Relaxed surfaces of TiSbAlO6 (Pnc2)

Miller indices refer to the conventional cell with roughly a = 4.9 Å, b = 4.5 Å, c = 16.4 Å. A slab's termination, or an adsorbate's site, needn't be the most stable one. Unless it was free, the lattice is the bulk crystal's, which may come from another functional.

A (113) slab (16 Al, 96 O, 16 Sb and 16 Ti atoms), relaxed in r2SCAN with the first 60 atoms held:
144
Lattice="6.6642 0 0 2.4285 19.2279 0 0 0 25.6845" pbc="T T F"
O 5.35 11.412 10.727
O 2.393 4.985 10.768
O 8.403 17.842 10.781
Sb 2.73 1.833 11.17
Al 4.245 5.06 11.183
Ti 5.761 8.276 11.191
Sb 7.276 11.446 11.17
Al 2.127 14.673 11.183
Ti 3.643 17.89 11.191
O 6.097 4.657 11.31
O 2.538 11.039 11.345
O 5.547 17.505 11.338
O 4.17 3.109 11.533
O 7.229 9.466 11.53
O 3.531 15.873 11.526
Ti 6.062 2.685 11.686
Sb 0.913 5.893 11.688
Al 2.428 9.07 11.671
Ti 3.944 12.298 11.686
Sb 5.459 15.506 11.688
Al 6.975 18.684 11.671
O 1.289 2.746 12.133
O 4.293 9.129 12.087
O 7.388 15.533 12.088
O 5.83 0.87 12.262
O 2.233 7.308 12.301
O 5.277 13.657 12.325
O 3.263 0.635 12.649
O 2.61 13.495 12.592
O 6.257 7.093 12.656
O 4.045 5.35 13.028
O 7.057 11.782 13.087
O 3.452 18.139 13.085
O 1.415 5.11 13.424
O 4.464 11.583 13.417
O 7.467 17.965 13.372
O 6.027 3.267 13.607
O 2.319 9.694 13.566
O 5.372 16.124 13.62
Sb 6.363 0.114 14.009
Al 1.214 3.341 14.022
Ti 2.73 6.558 14.03
Sb 4.245 9.728 14.009
Al 5.761 12.955 14.022
Ti 7.276 16.172 14.03
O 3.066 2.938 14.149
O 6.171 9.32 14.184
O 2.516 15.786 14.177
O 1.139 1.391 14.372
O 4.198 7.748 14.37
O 7.164 14.155 14.365
Ti 3.031 0.966 14.525
Sb 4.546 4.174 14.527
Al 6.062 7.352 14.51
Ti 7.577 10.58 14.525
Sb 2.428 13.788 14.527
Al 3.944 16.965 14.51
O 1.262 7.411 14.926
O 4.357 13.815 14.927
O 4.922 1.028 14.972
O 0.517 2.328 7.43
O 3.466 8.819 7.429
O 6.504 15.194 7.489
O 4.456 2.136 7.707
O 3.911 14.972 7.694
O 5.483 6.657 7.846
O 7.542 8.439 7.8
O 1.84 13.149 7.756
O 2.414 0.338 7.917
Sb 5.844 3.334 8.332
O 2.476 6.273 8.347
O 5.6 12.661 8.323
Sb 3.665 13.203 8.342
O 8.61 19.092 8.293
Ti 4.086 0.415 8.351
Al 7.184 6.787 8.396
Ti 2.024 9.63 8.38
Al 5.168 16.091 8.401
O 6.569 17.563 8.442
O 7.22 4.804 8.472
O 3.647 11.206 8.457
Ti 7.075 13.974 8.591
Al 0.954 1.064 8.674
Sb 4.052 7.547 8.719
Sb 8.461 17.22 8.921
Ti 2.437 4.448 8.969
Al 5.396 10.851 8.984
O 4.346 4.401 9.119
O 3.769 17.209 9.125
O 7.274 10.81 9.202
O 2.214 2.623 9.449
O 5.281 9.025 9.48
O 8.333 15.38 9.482
O 5.665 15.138 9.828
O 6.314 2.265 9.879
O 2.641 8.725 9.88
O 4.059 0.613 10.243
O 7.092 7.027 10.2
O 3.46 13.482 10.274
O 1.421 0.414 10.494
O 4.451 6.783 10.532
O 7.532 13.272 10.565
O 5.793 5.626 15.159
O 2.254 11.972 15.219
O 5.228 18.422 15.165
O 6.23 11.803 15.412
O 3.167 5.398 15.474
O 2.65 18.142 15.472
O 0.97 3.715 15.751
O 7.047 16.513 15.831
O 4.017 10.136 15.896
O 4.433 16.24 16.174
O 5.004 3.372 16.262
O 1.412 9.87 16.266
O 2.981 1.564 16.53
O 2.368 14.445 16.525
O 5.971 7.988 16.558
Al 4.901 1.596 16.716
Ti 4.302 14.476 16.712
Sb 1.222 7.962 16.79
Al 2.673 11.331 16.998
Sb 5.735 17.705 16.995
Ti 6.122 4.935 17.102
O 6.7 1.267 17.212
O 6.172 14.075 17.192
Sb 1.466 2.688 17.259
Al 2.999 5.532 17.325
O 3.081 7.625 17.273
Sb 6.163 12.047 17.333
Al 7.553 15.493 17.274
O 1.148 6.093 17.43
Ti 4.434 9.175 17.446
O 4.192 12.545 17.365
Ti 2.481 18.34 17.353
O 7.2 19.02 17.363
O 4.711 5.647 17.855
O 7.972 12.142 17.853
O 2.124 16.705 17.868
O 4.241 18.535 17.875
O 2.761 3.873 17.995
O 5.857 10.286 18.03
O 3.209 10.111 18.238
O 6.226 16.359 18.235
O 6.741 3.676 18.261

A (010) slab (12 Al, 72 O, 12 Sb and 12 Ti atoms), relaxed in r2SCAN:
108
Lattice="4.9207 0 0 0 16.4499 0 0 0 28.0516" pbc="T T F"
O 3.4 2.234 7.381
O 0.993 3.138 7.368
O 3.281 7.873 7.376
O 3.431 13.113 7.405
O 0.788 14.196 7.383
O 0.897 8.894 7.468
Ti 4.772 7.707 8.231
Ti 2.393 3.472 8.439
Sb 2.367 14.34 8.38
Al 2.317 8.911 8.536
Al 4.818 13.012 8.528
Sb 4.864 2.004 8.571
O 1.678 2.007 9.505
O 4.094 3.472 9.535
O 4.118 6.085 9.539
O 1.573 7.576 9.485
O 3.96 8.94 9.484
O 1.51 12.964 9.492
O 4.034 14.387 9.516
O 4.048 0.582 9.578
O 1.599 4.818 9.565
O 1.64 10.314 9.613
O 4.07 11.646 9.608
O 1.643 15.817 9.565
Al 0.014 4.696 10.635
Sb 2.498 6.337 10.579
Al 2.498 0.799 10.698
Sb 0.007 10.12 10.68
Ti 2.477 11.828 10.714
Ti 0.06 15.541 10.676
O 0.879 0.606 11.641
O 3.331 4.857 11.67
O 0.828 6.089 11.673
O 3.273 10.325 11.75
O 0.831 11.616 11.745
O 3.31 15.844 11.676
O 3.294 2.071 11.813
O 0.847 3.401 11.829
O 3.306 7.614 11.89
O 0.885 8.855 11.91
O 3.341 13.059 11.907
O 0.83 14.312 11.872
Sb 0.006 1.871 12.898
Ti 2.458 3.658 12.853
Ti 0.01 7.346 12.85
Al 2.471 9.096 12.936
Al 0.009 12.797 12.949
Sb 2.492 14.566 12.934
O 1.662 2.088 13.927
O 4.092 3.393 13.917
O 1.649 7.629 13.926
O 4.056 8.832 13.933
O 1.613 13.061 13.937
O 4.16 14.309 13.94
O 4.056 0.608 14.118
O 1.613 4.836 14.114
O 4.16 6.084 14.112
O 1.662 10.313 14.124
O 4.092 11.618 14.135
O 1.649 15.853 14.126
Al 2.471 0.871 15.116
Al 0.009 4.572 15.102
Sb 2.492 6.341 15.117
Sb 0.006 10.096 15.154
Ti 2.458 11.883 15.199
Ti 0.01 15.571 15.201
O 0.885 0.63 16.142
O 3.341 4.834 16.145
O 0.83 6.087 16.18
O 3.294 10.296 16.239
O 0.847 11.626 16.223
O 3.306 15.839 16.162
O 3.273 2.1 16.302
O 0.831 3.391 16.307
O 3.31 7.619 16.375
O 0.879 8.831 16.411
O 3.331 13.082 16.381
O 0.828 14.314 16.379
Ti 2.477 3.603 17.337
Sb 0.007 1.895 17.372
Ti 0.06 7.316 17.376
Al 2.498 9.024 17.354
Al 0.014 12.921 17.416
Sb 2.498 14.562 17.472
O 1.64 2.089 18.438
O 4.07 3.421 18.443
O 4.034 6.162 18.535
O 1.643 7.592 18.487
O 4.048 8.806 18.474
O 1.678 10.232 18.547
O 4.094 11.697 18.517
O 1.599 13.043 18.486
O 4.118 14.31 18.513
O 3.96 0.715 18.568
O 1.51 4.739 18.56
O 1.573 15.801 18.566
Al 2.317 0.686 19.516
Al 4.818 4.787 19.523
Sb 4.864 10.229 19.481
Ti 2.393 11.697 19.613
Sb 2.367 6.115 19.671
Ti 4.772 15.932 19.821
O 0.897 0.669 20.584
O 3.431 4.888 20.647
O 0.788 5.971 20.669
O 3.4 10.459 20.671
O 0.993 11.363 20.684
O 3.281 16.098 20.675

A (001) slab (4 Al, 24 O, 4 Sb and 4 Ti atoms), relaxed in r2SCAN with the first 16 atoms held:
36
Lattice="4.4943 0 0 0 4.9207 0 0 0 29.9412" pbc="T T F"
O 3.477 1.596 11.578
O 1.017 3.325 11.578
O 1.033 0.795 12.828
O 3.462 4.126 12.828
Sb 0 2.46 13.086
Ti 2.247 0 14.082
O 3.264 1.633 14.366
O 1.231 3.288 14.366
O 1.233 0.879 15.575
O 3.262 4.041 15.575
Al 2.247 2.46 15.854
Sb 0 0 16.828
O 3.436 1.646 17.058
O 1.058 3.275 17.058
O 1.043 0.835 18.356
O 3.451 4.086 18.356
O 1.049 1.072 7.324
O 3.446 3.849 7.324
Al 0 2.46 7.882
Sb 2.247 0 8.433
O 3.303 1.594 8.863
O 1.191 3.327 8.863
O 1.216 0.845 10.103
O 3.278 4.076 10.103
Ti 2.247 2.46 10.374
Al 0 0 11.221
Ti 0 2.46 18.574
Al 2.247 0 19.474
O 3.258 1.585 19.827
O 1.237 3.336 19.827
O 1.188 0.829 21.013
O 3.306 4.091 21.013
Sb 2.247 2.46 21.357
Ti 0 0 22.087
O 3.398 1.438 22.621
O 1.096 3.483 22.621

A (013) slab (12 Al, 72 O, 12 Sb and 12 Ti atoms), relaxed in r2SCAN with the first 36 atoms held:
108
Lattice="4.9207 0 0 0 21.2694 0 0 0 24.1001" pbc="T T F"
O 3.275 3.717 10.826
O 1.646 14.352 10.826
O 1.633 0.185 10.89
O 1.596 7.239 10.86
O 3.288 10.819 10.89
O 3.325 17.874 10.86
Sb 0 2.868 11.498
Al 0 6.388 11.478
Ti 0 9.955 11.496
Sb 0 13.503 11.498
Al 0 17.023 11.478
Ti 0 20.59 11.496
O 4.126 8.215 11.64
O 0.795 18.85 11.64
O 4.041 1.118 11.657
O 0.835 4.712 11.66
O 0.879 11.753 11.657
O 4.086 15.347 11.66
O 3.325 5.949 12.433
O 1.596 16.584 12.433
O 1.646 2.376 12.462
O 1.633 9.53 12.462
O 3.275 13.01 12.462
O 3.288 20.165 12.462
Al 2.46 0.691 12.619
Ti 2.46 4.247 12.628
Sb 2.46 7.76 12.602
Al 2.46 11.326 12.619
Ti 2.46 14.882 12.628
Sb 2.46 18.395 12.602
O 0.795 6.906 13.237
O 4.041 10.467 13.227
O 4.126 17.541 13.237
O 0.879 21.101 13.227
O 4.086 3.389 13.274
O 0.835 14.024 13.274
O 1.497 3.042 7.412
O 3.364 6.589 7.421
O 1.509 10.096 7.438
O 3.424 13.677 7.412
O 1.557 17.223 7.421
O 3.412 20.73 7.438
O 0.779 0.387 8.09
Ti 0.15 2.233 8.078
O 4.017 3.954 8.084
O 0.852 7.541 8.118
O 4.142 11.022 8.09
Ti 4.771 12.867 8.078
O 0.904 14.589 8.084
O 4.068 18.176 8.118
Sb 4.847 5.715 8.214
Al 0.123 9.311 8.222
Sb 0.074 16.349 8.214
Al 4.798 19.946 8.222
O 1.64 5.204 8.918
O 3.395 8.802 8.914
O 3.281 15.839 8.918
O 1.526 19.437 8.914
Sb 2.466 0.02 9.026
O 3.26 1.79 8.952
Sb 2.455 10.654 9.026
O 1.661 12.425 8.952
Al 2.463 3.487 9.065
Ti 2.476 7.173 9.086
Al 2.458 14.121 9.065
Ti 2.445 17.808 9.086
O 0.884 2.672 9.765
O 0.865 9.725 9.847
O 4.036 13.306 9.765
O 4.056 20.36 9.847
O 4.051 6.212 9.892
O 0.87 16.847 9.892
O 3.27 0.9 14.273
O 1.553 4.379 14.307
O 3.346 8.011 14.296
O 1.651 11.535 14.273
O 3.367 15.014 14.307
O 1.575 18.645 14.296
Sb 0.01 0.009 15.002
Al 0.022 3.532 15.049
Sb 4.911 10.643 15.002
Al 4.899 14.167 15.049
O 0.807 1.835 15.184
O 4.119 5.339 15.238
Ti 4.901 7.149 15.202
O 0.945 8.936 15.192
O 4.114 12.47 15.184
O 0.802 15.973 15.238
Ti 0.02 17.784 15.202
O 3.975 19.571 15.192
Al 2.583 8.463 15.854
Al 2.338 19.098 15.854
Ti 2.576 1.376 15.958
O 3.39 3.111 16.007
Sb 2.39 4.872 15.986
O 3.294 10.176 16.016
Ti 2.345 12.011 15.958
O 1.53 13.745 16.007
Sb 2.53 15.507 15.986
O 1.627 20.81 16.016
O 1.69 6.719 16.073
O 3.23 17.353 16.073
O 3.995 7.664 16.622
O 0.926 18.299 16.622
O 3.94 0.512 16.688
O 0.981 11.147 16.688
O 0.942 3.989 16.779
O 3.979 14.623 16.779
